Relaxed structures from a DFT study of Ru2Si3 (Pbcn)

They can include metastable forms and reference structures, such as a clean host or a free molecule. Learned potentials proposed many of the starting structures, and made any amorphous part.

A crystal (Ru2Si3), relaxed in rev-vdW-DF2:
{"group": "Pbcn", "cell": {"a": 11.118, "b": 8.988, "c": 5.561}, "sites": [["Ru", "4c", 0, 0.0406, 0.75], ["Ru", "4c", 0, 0.425, 0.25], ["Ru", "8d", 0.2458, 0.1873, 0.7374], ["Si", "8d", 0.0735, 0.2079, 0.4457], ["Si", "8d", 0.131, 0.394, 0.8962], ["Si", "8d", 0.1797, 0.0636, 0.0881]]}

A crystal (Ru2Si3), relaxed in rev-vdW-DF2:
{"group": "P-4c2", "cell": {"a": 5.587, "c": 8.922}, "sites": [["Ru", "2b", 0.5, 0.5, 0.25], ["Ru", "2c", 0, 0, 0], ["Ru", "4i", 0, 0.5, 0.3728], ["Si", "4f", 0.1706, 0.1706, 0.75], ["Si", "8j", 0.2084, 0.3547, 0.09]]}
